Relaxed structures from a DFT study of the coincidence interface of Pnma NiSi(010) with two sheets of graphene

They can include metastable forms and reference structures, such as a clean host or a free molecule. Learned potentials proposed many of the starting structures, and made any amorphous part.

A slab (C84Ni44Si44), relaxed in r2SCAN+rVV10 with the first 42 atoms held:
172
Lattice="5.0979 5.5565 0 -10.1958 11.1131 0 0 0 24.2858" pbc="T T F"
C 0 0 18.298
C 1.699 1.852 18.298
C -0.728 2.381 18.298
C 0.647 2.822 18.298
C -1.78 3.352 18.298
C 3.399 3.704 18.298
C 0.971 4.234 18.298
C 2.347 4.675 18.298
C -1.457 4.763 18.298
C -0.081 5.204 18.298
C -3.884 5.292 18.298
C -2.508 5.733 18.298
C 2.67 6.086 18.298
C -4.936 6.262 18.298
C 4.046 6.527 18.298
C 0.243 6.615 18.298
C -2.185 7.144 18.298
C 1.618 7.056 18.298
C -0.809 7.585 18.298
C -4.612 7.673 18.298
C -3.237 8.114 18.298
C -7.04 8.203 18.298
C 1.942 8.467 18.298
C -5.664 8.644 18.298
C -0.486 8.996 18.298
C -8.092 9.173 18.298
C 0.89 9.437 18.298
C -2.913 9.526 18.298
C -1.537 9.967 18.298
C -5.341 10.055 18.298
C -3.965 10.496 18.298
C -7.768 10.584 18.298
C -6.393 11.025 18.298
C -1.214 11.378 18.298
C -8.82 11.554 18.298
C -3.641 11.907 18.298
C -2.266 12.348 18.298
C -6.069 12.436 18.298
C -4.693 12.877 18.298
C -7.121 13.406 18.298
C -4.37 14.288 18.298
C -5.422 15.258 18.298
Si -3.934 9.261 4.215
Si -1.411 11.369 4.216
Si -6.631 11.499 4.209
Si -4.001 14.97 4.2
Si 0.982 3.938 4.286
Si -1.377 5.688 4.266
Si 3.581 5.887 4.296
Ni -2.198 7.831 4.317
Si 1.074 9.394 4.309
Ni -4.876 12.887 4.283
Ni -2.285 13.489 4.251
Ni -7.465 13.6 4.326
Ni 0.22 1.791 4.35
Ni -4.759 7.178 4.356
Ni 0.31 7.238 4.383
Ni 2.815 7.997 4.421
Ni -4.95 10.695 5.687
Si -3.282 12.212 5.741
Si -5.839 8.541 5.76
Ni -2.375 10.018 5.768
Ni -7.493 10.086 5.782
Si -5.848 14.162 5.801
Ni -4.95 16.318 5.828
Ni 2.691 4.557 5.927
Si -3.195 6.653 5.913
Si -0.719 8.474 5.926
Ni 0.161 10.689 5.916
Si -8.394 12.276 5.858
Si -0.711 2.975 5.983
Ni -2.371 4.497 5.996
Ni 0.175 5.179 6.024
Si 1.813 6.735 5.996
Ni -4.888 7.291 7.416
Si -3.977 9.447 7.425
Si -1.58 11.357 7.444
Ni -4.85 12.826 7.382
Ni -2.344 13.517 7.436
Si -6.487 11.269 7.461
Ni -7.353 13.48 7.529
Si -3.977 15.099 7.484
Ni 0.302 1.692 7.644
Si 1.158 3.853 7.608
Si 3.736 5.776 7.59
Ni -2.287 7.958 7.628
Si 1.08 9.467 7.588
Si -1.378 5.757 7.654
Ni 0.241 7.288 7.723
Ni 2.771 7.96 7.683
Ni -4.961 10.64 9.035
Ni -0.022 10.895 8.972
Ni 2.817 4.455 9.144
Si -5.85 8.473 9.116
Ni -7.517 9.973 9.099
Si -5.637 14.102 9.05
Si -0.743 3.009 9.237
Ni -2.484 4.575 9.163
Si -3.404 6.705 9.185
Ni -2.478 10.144 9.198
Si -8.204 12.137 9.17
Si -3.474 12.385 9.178
Ni 0.277 5.018 9.3
Si 1.864 6.589 9.294
Si -0.667 8.791 9.268
Ni -4.888 16.298 9.436
Ni -1.234 6.722 9.997
Ni -7.138 13.501 10.633
Ni 2.544 8.202 10.688
Ni -4.944 7.212 10.757
Ni -2.301 13.367 10.786
Si -3.79 9.109 10.884
Si -0.875 1.108 10.991
Si -5.774 11.858 11.035
Si 1.596 3.966 11.051
Ni 0.69 10.04 11.111
Si -1.356 11.195 11.108
Ni -4.686 13.887 11.098
Ni -5.935 9.704 11.162
Ni -3.639 11.274 11.176
Ni -1.584 8.897 11.356
Si -8.256 9.994 11.351
Si 3.972 4.366 11.471
Si -2.188 4.725 11.522
Si 0.47 7.847 11.532
Ni -0.353 3.199 11.574
Si -0.021 5.529 11.736
Ni 2.197 6.029 11.668
Si -2.875 6.996 11.698
Si -8.804 12.431 11.662
C 0.433 1.297 14.929
C -0.62 2.269 14.948
C 2.134 3.151 14.926
C 3.833 5.002 14.931
C -3.451 6.59 14.943
C -5.878 7.119 14.89
C -4.505 7.562 14.909
C -6.931 8.09 14.874
C -1.75 8.443 14.948
C -4.178 8.971 14.894
C -2.804 9.414 14.91
C -6.605 9.499 14.873
C -5.231 9.942 14.876
C -9.033 10.029 14.895
C -0.052 10.295 14.939
C -7.659 10.471 14.885
C -2.479 10.823 14.892
C -10.087 11 14.919
C -1.105 11.266 14.905
C -4.906 11.352 14.873
C -3.532 11.794 14.874
C -7.333 11.88 14.891
C -5.959 12.323 14.88
C -8.387 12.853 14.911
C -3.207 13.204 14.872
C -5.634 13.733 14.89
C -4.26 14.175 14.883
C -6.688 14.705 14.915
C -0.295 3.679 14.964
C 1.08 4.121 14.959
C -2.723 4.209 14.966
C -1.348 4.65 14.981
C -3.777 5.18 14.953
C 1.405 5.531 14.973
C 2.779 5.973 14.952
C -1.023 6.061 14.985
C 0.352 6.503 14.989
C -2.076 7.033 14.964
C 3.104 7.384 14.956
C 0.676 7.913 14.974
C 2.051 8.355 14.967
C -0.377 8.885 14.96

A periodic cell (C84Ni65Si65), relaxed in r2SCAN+rVV10 with the first 58 atoms held:
214
Lattice="5.0979 5.5565 0 -10.1958 11.1131 0 0.3987 -1.5391 21.9629" pbc="T T T"
Si -0.588 1.082 1.545
Si 1.959 4.649 1.549
Si -8.25 10.199 1.548
Ni -2.324 2.51 1.625
Ni 0.229 3.203 1.618
Si -3.14 4.627 1.557
Si -5.703 6.637 1.56
Si -0.598 6.628 1.557
Ni -7.432 8.079 1.628
Ni -2.326 8.071 1.626
Ni 0.227 8.743 1.635
Ni -4.881 8.752 1.633
Si -3.152 10.186 1.562
Si -5.705 12.195 1.554
Ni -7.427 13.641 1.629
Ni -4.88 14.311 1.621
C 0.135 -0.316 20.041
C 1.509 0.126 20.042
C -0.919 0.656 20.04
C 1.834 1.535 20.042
C 3.208 1.977 20.044
C -0.594 2.065 20.042
C 0.781 2.507 20.045
C -3.021 2.595 20.046
C -1.647 3.036 20.045
C 3.533 3.387 20.046
C 4.907 3.83 20.049
C 1.106 3.917 20.044
C 2.48 4.359 20.047
C 2.805 5.77 20.047
C 1.752 6.742 20.045
C -4.074 3.566 20.061
C -1.322 4.446 20.054
C 0.053 4.889 20.05
C -3.749 4.976 20.07
C -2.375 5.417 20.07
C -4.802 5.947 20.078
C 0.378 6.3 20.052
C -2.049 6.828 20.079
C -0.675 7.27 20.07
C -4.477 7.357 20.087
C -3.103 7.799 20.082
C -6.905 7.886 20.081
C -5.531 8.328 20.088
C -0.35 8.68 20.072
C -7.959 8.858 20.067
C -2.778 9.209 20.087
C -5.206 9.739 20.083
C -1.403 9.651 20.083
C -3.831 10.181 20.088
C -7.634 10.268 20.054
C -6.26 10.71 20.063
C -1.078 11.061 20.082
C -3.506 11.59 20.088
C -2.132 12.033 20.089
C -5.935 12.12 20.056
C -4.56 12.562 20.074
C -4.235 13.972 20.061
Si 1.21 1.946 3.167
Si -1.327 3.771 3.163
Ni -4.769 5.3 3.169
Ni 0.332 5.302 3.172
Ni -2.219 5.957 3.176
Ni 2.886 5.968 3.177
Si -3.884 7.482 3.16
Si 1.22 7.482 3.167
Si -6.443 9.345 3.161
Si -1.335 9.334 3.161
Ni -9.868 10.871 3.17
Ni -4.779 10.867 3.169
Ni -7.326 11.529 3.17
Ni -2.228 11.521 3.171
Si -3.889 13.053 3.163
Si -6.433 14.901 3.164
Si -0.612 1.011 4.834
Si -3.167 4.694 4.823
Si 1.93 4.716 4.834
Si -5.726 6.563 4.816
Si -0.615 6.553 4.831
Ni -2.302 8.062 4.848
Ni -4.859 8.753 4.848
Si -8.277 10.278 4.828
Si -3.178 10.254 4.814
Si -5.729 12.133 4.818
Ni -2.296 2.51 4.86
Ni 0.25 3.205 4.865
Ni -7.406 8.077 4.852
Ni 0.25 8.746 4.854
Ni -7.404 13.639 4.861
Ni -4.856 14.324 4.855
Si 1.198 1.944 6.526
Si -1.343 3.78 6.517
Si 3.744 3.801 6.512
Ni -4.769 5.284 6.489
Ni 0.339 5.29 6.519
Ni -2.215 5.961 6.497
Ni 2.893 5.979 6.519
Si -3.909 7.46 6.48
Si 1.204 7.473 6.507
Si -1.358 9.338 6.491
Si -6.462 9.364 6.491
Ni -9.862 10.87 6.519
Ni -4.773 10.861 6.487
Ni -7.317 11.547 6.506
Ni -2.226 11.527 6.484
Si -3.908 13.043 6.494
Si -5.734 6.557 8.141
Ni -7.412 8.085 8.134
Ni -2.324 8.051 8.133
Ni -4.865 8.743 8.13
Si -3.188 10.237 8.127
Si -0.613 1.014 8.202
Ni -2.298 2.514 8.18
Ni 2.8 2.54 8.189
Ni 0.253 3.203 8.2
Si -3.171 4.691 8.159
Si 1.944 4.72 8.198
Si -0.628 6.557 8.168
Ni 0.239 8.742 8.15
Si -8.268 10.288 8.183
Si -5.713 12.144 8.158
Ni -4.851 14.332 8.153
Ni -4.786 5.262 9.793
Ni 0.331 5.287 9.82
Ni -2.244 5.961 9.815
Si -3.944 7.462 9.819
Si 1.211 7.501 9.84
Si -1.388 9.315 9.804
Si -6.426 9.376 9.784
Ni -4.762 10.868 9.811
Ni -2.257 11.513 9.752
Ni -7.291 11.569 9.835
Si -3.903 13.074 9.837
Ni 0.338 -0.233 9.86
Si 1.219 1.958 9.891
Si -1.369 3.783 9.88
Si 3.789 3.787 9.881
Ni 2.881 5.994 9.877
Si -5.875 6.471 11.395
Si -0.626 6.577 11.446
Ni -2.372 8.036 11.438
Ni -7.392 8.138 11.372
Ni 0.209 8.771 11.433
Si -3.184 10.196 11.428
Si -0.643 1.048 11.548
Si 1.912 4.704 11.531
Ni -4.88 8.681 11.534
Si -8.225 10.276 11.502
Si -5.662 12.133 11.51
Ni -4.798 14.329 11.522
Ni 2.843 2.543 11.554
Ni -2.338 2.601 11.586
Ni 0.245 3.194 11.555
Si -3.235 4.798 11.585
Ni 0.411 -0.235 13.038
Ni -5.047 5.186 13.014
Ni 0.353 5.328 13.031
Ni 2.844 6.059 13.034
Si -1.398 3.97 13.134
Ni -2.124 6.165 13.114
Si -4.031 7.261 13.143
Ni -4.593 10.902 13.085
Ni -7.25 11.517 13.074
Si 1.224 1.856 13.151
Si 3.699 4.025 13.165
Si 1.076 7.466 13.197
Si -6.414 9.471 13.198
Si -3.472 12.989 13.264
Si -1.136 8.524 13.387
Ni -6.303 7.278 13.5
Si -2.226 10.762 13.586
Ni -5.61 13.198 13.585
C 0.19 -0.409 16.673
C 0.515 1.001 16.675
C 1.889 1.443 16.679
C -1.913 1.53 16.677
C -0.539 1.972 16.676
C -2.967 2.501 16.699
C 2.213 2.853 16.674
C 3.587 3.297 16.672
C -0.214 3.382 16.683
C 1.16 3.824 16.676
C -2.641 3.911 16.708
C -1.267 4.353 16.701
C 3.913 4.706 16.673
C -3.694 4.883 16.728
C 1.485 5.234 16.679
C 2.859 5.677 16.672
C -0.942 5.763 16.713
C 0.432 6.205 16.701
C -3.369 6.292 16.74
C -1.995 6.734 16.733
C 0.757 7.615 16.714
C -6.849 7.794 16.745
C -1.67 8.144 16.749
C -0.296 8.587 16.741
C -6.524 9.204 16.729
C -5.15 9.646 16.737
C -8.952 9.733 16.688
C 0.03 9.997 16.744
C -7.578 10.175 16.702
C -4.825 11.056 16.726
C -7.254 11.584 16.687
C -5.879 12.026 16.691
C -3.126 12.908 16.737
C -5.554 13.437 16.674
C -4.178 13.88 16.7
C -5.795 6.822 16.757
C -4.421 7.264 16.754
C -4.097 8.674 16.752
C -2.723 9.115 16.762
C -2.398 10.527 16.762
C -1.022 10.969 16.764
C -3.452 11.499 16.751

A slab (C84Ni65Si65), relaxed in r2SCAN+rVV10 with the first 58 atoms held:
214
Lattice="5.0979 5.5565 0 -10.1958 11.1131 0 0 0 31.8796" pbc="T T F"
C -0.594 2.065 9.872
C 0.781 2.507 9.875
C -1.647 3.036 9.875
C 1.106 3.917 9.874
C -1.322 4.446 9.883
C 2.48 4.359 9.877
C 0.053 4.889 9.88
C -3.749 4.976 9.899
C -2.375 5.417 9.9
C 2.805 5.77 9.877
C -4.802 5.947 9.908
C 4.179 6.212 9.87
C 0.378 6.3 9.882
C 1.752 6.742 9.875
C -2.049 6.828 9.909
C -0.675 7.27 9.9
C -4.477 7.357 9.917
C -3.103 7.799 9.912
C -6.905 7.886 9.911
C 2.077 8.151 9.875
C -5.531 8.328 9.918
C -0.35 8.68 9.902
C -7.959 8.858 9.897
C 1.024 9.122 9.89
C -2.778 9.209 9.917
C -5.206 9.739 9.913
C -1.403 9.651 9.912
C -3.831 10.181 9.917
C -7.634 10.268 9.884
C -6.26 10.71 9.893
C -1.078 11.061 9.912
C -8.687 11.239 9.872
C -3.506 11.59 9.918
C -2.132 12.033 9.918
C -5.935 12.12 9.886
C -8.362 12.648 9.872
C -4.56 12.562 9.904
C -6.988 13.09 9.874
C -4.235 13.972 9.891
C -6.663 14.5 9.875
C -5.289 14.943 9.879
C -4.963 16.353 9.871
Si 2.358 3.109 13.342
Si -0.199 5.089 13.35
Si -7.851 8.66 13.34
Si -5.306 10.656 13.347
Si -5.287 16.212 13.337
Ni 0.627 1.664 13.411
Si -2.741 3.088 13.35
Ni -1.927 6.532 13.419
Ni 3.173 6.527 13.418
Ni -4.482 7.213 13.426
Ni 0.625 7.204 13.428
Si -2.754 8.647 13.355
Si -0.206 10.655 13.353
Ni -7.029 12.102 13.422
Ni -1.935 12.096 13.421
Ni -4.481 12.772 13.414
C 0.422 1.02 6.509
C -0.632 1.991 6.509
C 2.121 2.872 6.509
C -0.306 3.402 6.51
C 1.068 3.843 6.509
C -2.734 3.931 6.517
C -1.36 4.373 6.515
C 3.821 4.725 6.509
C -3.788 4.902 6.523
C 1.393 5.254 6.51
C 2.767 5.696 6.509
C -1.035 5.783 6.517
C 0.339 6.225 6.515
C -3.462 6.312 6.526
C -5.89 6.841 6.529
C -2.088 6.754 6.524
C 3.092 7.106 6.51
C -4.516 7.283 6.529
C 0.665 7.635 6.517
C -6.943 7.812 6.527
C 2.039 8.077 6.514
C -1.763 8.164 6.526
C -0.389 8.606 6.523
C -4.191 8.693 6.529
C -2.817 9.135 6.529
C -6.618 9.223 6.524
C -5.244 9.664 6.527
C -0.064 10.016 6.526
C -7.672 10.194 6.518
C -2.491 10.545 6.529
C -1.117 10.987 6.529
C -4.919 11.075 6.524
C -3.545 11.517 6.527
C -7.346 11.604 6.515
C -5.972 12.046 6.518
C -8.4 12.575 6.51
C -3.22 12.927 6.524
C -5.647 13.456 6.515
C -4.273 13.898 6.518
C -6.7 14.427 6.511
C -3.948 15.308 6.515
C -5.001 16.28 6.51
Si -0.929 2.231 14.955
Ni 0.73 3.762 14.963
Ni -1.821 4.418 14.969
Ni 3.284 4.428 14.969
Si -3.485 5.943 14.952
Si 1.618 5.943 14.959
Si -6.044 7.806 14.953
Si -0.936 7.795 14.953
Ni -4.38 9.327 14.961
Ni 0.727 9.317 14.961
Ni -6.927 9.99 14.963
Ni -1.829 9.982 14.962
Si -8.587 11.52 14.96
Si -3.491 11.513 14.955
Si -6.034 13.361 14.957
Ni -4.372 14.888 14.963
Si -2.77 3.155 16.616
Si 2.326 3.177 16.625
Si -0.218 5.014 16.623
Ni -1.904 6.523 16.641
Ni -4.46 7.214 16.641
Ni 0.647 7.207 16.647
Si -7.879 8.737 16.62
Si -2.779 8.714 16.606
Si -5.33 10.593 16.611
Si -0.229 10.58 16.608
Ni -1.909 12.094 16.643
Ni -4.457 12.784 16.648
Si -5.313 16.142 16.626
Ni 0.647 1.666 16.657
Ni 3.198 6.528 16.653
Ni -7.006 12.099 16.654
Si -0.948 2.243 18.309
Ni 0.734 3.752 18.311
Ni -1.819 4.423 18.29
Ni 3.289 4.44 18.309
Si -3.513 5.921 18.275
Si 1.599 5.935 18.3
Si -6.062 7.822 18.283
Si -0.962 7.798 18.285
Ni -4.374 9.32 18.279
Ni 0.725 9.301 18.283
Ni -6.918 10.006 18.297
Ni -1.826 9.987 18.276
Si -8.601 11.516 18.316
Si -3.509 11.501 18.285
Si -6.054 13.376 18.303
Ni -4.366 14.887 18.31
Ni -1.929 6.513 19.929
Ni -4.467 7.203 19.926
Ni 0.633 7.205 19.943
Si -2.79 8.699 19.923
Si -5.313 10.601 19.95
Si -0.239 10.572 19.938
Ni -1.914 12.099 19.925
Ni -4.452 12.789 19.943
Ni 0.648 1.665 19.989
Si -2.777 3.155 19.954
Si 2.34 3.179 19.986
Si -0.235 5.019 19.961
Ni 3.194 6.534 19.971
Si -7.866 8.743 19.972
Ni -6.997 12.112 19.974
Si -5.317 16.147 19.989
Ni 0.725 3.748 21.611
Ni -1.85 4.425 21.612
Si -3.547 5.929 21.621
Si 1.603 5.964 21.632
Si -6.028 7.83 21.583
Si -0.994 7.774 21.605
Ni -4.362 9.323 21.606
Ni 0.707 9.282 21.593
Ni -6.892 10.026 21.621
Ni -1.86 9.971 21.555
Si -3.499 11.534 21.629
Ni -4.362 14.896 21.639
Si -0.976 2.245 21.67
Ni 3.274 4.456 21.662
Si -8.578 11.528 21.673
Si -6.013 13.363 21.663
Si -0.228 5.04 23.239
Ni -1.975 6.5 23.249
Ni 0.6 7.229 23.234
Si -2.78 8.662 23.243
Si -0.381 10.498 23.192
Ni -1.902 12.157 23.18
Ni 0.643 1.648 23.338
Si 2.315 3.158 23.311
Ni -4.482 7.148 23.341
Si -7.831 8.737 23.291
Si -5.263 10.596 23.287
Ni -6.958 12.119 23.338
Ni -4.408 12.798 23.29
Si -5.343 16.173 23.327
Si -2.841 3.252 23.377
Ni 3.153 6.614 23.372
Ni 0.753 3.778 24.806
Ni 3.238 4.519 24.808
Ni 0.44 9.206 24.802
Ni -4.299 14.89 24.82
Si -0.995 2.42 24.917
Ni -1.725 4.609 24.898
Si -3.627 5.716 24.945
Ni -4.194 9.377 24.879
Ni -6.852 9.983 24.855
Si -8.577 11.425 24.939
Si 1.466 5.917 24.999
Si -6.018 7.941 25.009
Si -6.119 13.598 24.985
Si -3.064 11.469 25.11
Si -0.737 6.994 25.203
Ni -0.795 11.306 25.298
Ni -5.209 11.663 25.331
Si -1.829 9.238 25.428

A slab (C84Ni65Si65), relaxed in r2SCAN+rVV10 with the first 58 atoms held:
214
Lattice="5.0979 5.5565 0 -10.1958 11.1131 0 0 0 33.5363" pbc="T T F"
C -0.594 2.065 13.529
C 0.781 2.507 13.532
C -1.647 3.036 13.532
C 1.106 3.917 13.531
C -1.322 4.446 13.541
C 2.48 4.359 13.534
C 0.053 4.889 13.537
C 2.805 5.77 13.534
C 4.179 6.212 13.527
C 0.378 6.3 13.539
C 1.752 6.742 13.532
C 2.077 8.151 13.533
C 1.024 9.122 13.548
C -7.634 10.268 13.541
C -8.687 11.239 13.529
C -5.935 12.12 13.544
C -8.362 12.648 13.529
C -6.988 13.09 13.532
C -4.235 13.972 13.548
C -6.663 14.5 13.533
C -5.289 14.943 13.536
C -4.963 16.353 13.529
C -3.749 4.976 13.557
C -2.375 5.417 13.557
C -4.802 5.947 13.565
C -2.049 6.828 13.566
C -0.675 7.27 13.558
C -4.477 7.357 13.574
C -3.103 7.799 13.569
C -6.905 7.886 13.568
C -5.531 8.328 13.575
C -0.35 8.68 13.559
C -7.959 8.858 13.554
C -2.778 9.209 13.574
C -5.206 9.739 13.57
C -1.403 9.651 13.57
C -3.831 10.181 13.575
C -6.26 10.71 13.55
C -1.078 11.061 13.569
C -3.506 11.59 13.575
C -2.132 12.033 13.576
C -4.56 12.562 13.561
Si -2.741 3.088 17.007
Si 2.358 3.109 16.999
Si -0.199 5.089 17.007
Si -2.754 8.647 17.012
Si -7.851 8.66 16.998
Si -5.306 10.656 17.004
Si -0.206 10.655 17.01
Si -5.287 16.212 16.995
Ni 0.627 1.664 17.068
Ni -1.927 6.532 17.076
Ni 3.173 6.527 17.075
Ni -4.482 7.213 17.083
Ni 0.625 7.204 17.085
Ni -7.029 12.102 17.079
Ni -1.935 12.096 17.078
Ni -4.481 12.772 17.071
Si -8.235 10.703 5.833
Ni -5.269 15.422 6.134
Ni 0.379 1.107 6.326
Ni -0.69 7.094 6.311
Si -1.05 4.861 6.54
Ni 1.098 5.46 6.531
Si 3.35 5.96 6.456
Ni -1.474 2.682 6.617
Si 0.723 3.226 6.638
Si -2.742 6.427 6.632
Si 1.514 7.616 6.634
Si -0.185 9.193 6.566
Ni 2.798 3.802 6.918
Ni -3.243 4.316 6.892
Si -7.588 12.691 6.873
Si -3.729 14.585 7.368
Ni -5.706 13.607 7.891
Ni -7.519 10.77 8.092
C -7.658 10.216 10.127
C -4.892 11.097 10.144
C -7.336 11.635 10.09
C -5.947 12.066 10.076
C -5.631 13.486 10.065
C -6.696 14.462 10.124
C 0.428 1.051 10.223
C -0.622 2.02 10.229
C 2.124 2.901 10.18
C -0.296 3.43 10.227
C 1.074 3.874 10.218
C -2.72 3.957 10.224
C -1.348 4.401 10.227
C 3.828 4.757 10.197
C -3.771 4.927 10.216
C 1.402 5.282 10.215
C 2.776 5.726 10.216
C -1.021 5.809 10.22
C -3.444 6.337 10.21
C 0.353 6.252 10.22
C -2.071 6.78 10.212
C -5.868 6.864 10.198
C 3.103 7.134 10.228
C -4.495 7.307 10.198
C 0.679 7.661 10.221
C -6.919 7.834 10.193
C 2.051 8.104 10.227
C -1.745 8.189 10.206
C -0.372 8.632 10.214
C -4.168 8.716 10.188
C -6.589 9.241 10.156
C -2.795 9.16 10.195
C -5.218 9.687 10.165
C -0.046 10.041 10.212
C -2.47 10.57 10.194
C -1.097 11.012 10.204
C -3.521 11.543 10.182
C -8.399 12.611 10.179
C -3.195 12.952 10.196
C -4.248 13.927 10.173
C -3.946 15.337 10.214
C -4.995 16.309 10.224
Si -0.932 2.235 18.61
Ni 0.728 3.763 18.621
Ni -1.822 4.422 18.618
Ni 3.282 4.427 18.621
Si -3.484 5.947 18.612
Si 1.617 5.945 18.616
Si -6.041 7.803 18.611
Si -0.937 7.798 18.61
Ni -4.377 9.326 18.616
Ni 0.726 9.32 18.616
Ni -6.925 9.986 18.618
Ni -1.828 9.984 18.617
Si -8.586 11.514 18.612
Si -3.49 11.51 18.611
Si -6.033 13.358 18.614
Ni -4.371 14.884 18.618
Ni 0.647 1.662 20.307
Si -2.77 3.163 20.268
Si 2.329 3.166 20.27
Si -0.221 5.027 20.268
Ni -1.904 6.531 20.301
Ni 3.196 6.531 20.305
Ni -4.454 7.217 20.3
Ni 0.646 7.216 20.302
Si -7.87 8.723 20.269
Si -2.773 8.721 20.266
Si -5.322 10.586 20.269
Si -0.223 10.584 20.265
Ni -7.002 12.091 20.304
Ni -1.906 12.09 20.301
Ni -4.453 12.775 20.305
Si -5.316 16.142 20.272
Si -0.954 2.26 21.944
Ni 0.737 3.759 21.943
Ni -1.812 4.432 21.94
Ni 3.288 4.433 21.945
Si -3.504 5.931 21.939
Si 1.595 5.931 21.942
Si -6.053 7.816 21.94
Si -0.955 7.816 21.939
Ni -4.363 9.316 21.94
Ni 0.736 9.315 21.939
Ni -6.909 9.989 21.943
Ni -1.812 9.989 21.939
Si -8.6 11.489 21.944
Si -3.504 11.488 21.942
Si -6.052 13.373 21.944
Ni -4.361 14.873 21.945
Ni 0.646 1.661 23.582
Si -2.772 3.167 23.616
Si 2.327 3.166 23.619
Si -0.222 5.027 23.616
Ni -1.904 6.532 23.577
Ni 3.194 6.533 23.581
Ni -4.453 7.217 23.577
Ni 0.645 7.218 23.578
Si -7.869 8.723 23.618
Si -2.772 8.723 23.615
Si -5.32 10.583 23.616
Si -0.223 10.583 23.614
Ni -7.001 12.089 23.582
Ni -1.904 12.089 23.578
Ni -4.452 12.774 23.581
Si -5.319 16.141 23.619
Si -0.939 2.245 25.272
Ni 0.725 3.769 25.27
Ni -1.824 4.426 25.268
Ni 3.274 4.426 25.271
Si -3.487 5.95 25.267
Si 1.611 5.951 25.269
Si -6.035 7.798 25.271
Si -0.939 7.799 25.269
Ni -4.372 9.323 25.269
Ni 0.725 9.324 25.266
Ni -6.92 9.981 25.271
Ni -1.823 9.98 25.268
Si -8.583 11.506 25.272
Si -3.485 11.505 25.269
Si -6.035 13.357 25.273
Ni -4.372 14.881 25.272
Ni 0.621 1.658 26.802
Ni -1.93 6.537 26.802
Ni 3.167 6.539 26.803
Ni -4.476 7.212 26.802
Ni 0.62 7.215 26.802
Ni -7.026 12.093 26.805
Ni -1.928 12.091 26.803
Ni -4.475 12.768 26.803
Si -2.75 3.098 26.891
Si 2.351 3.095 26.892
Si -0.201 5.101 26.888
Si -7.843 8.649 26.891
Si -2.748 8.652 26.89
Si -5.296 10.655 26.889
Si -0.198 10.654 26.887
Si -5.3 16.215 26.888
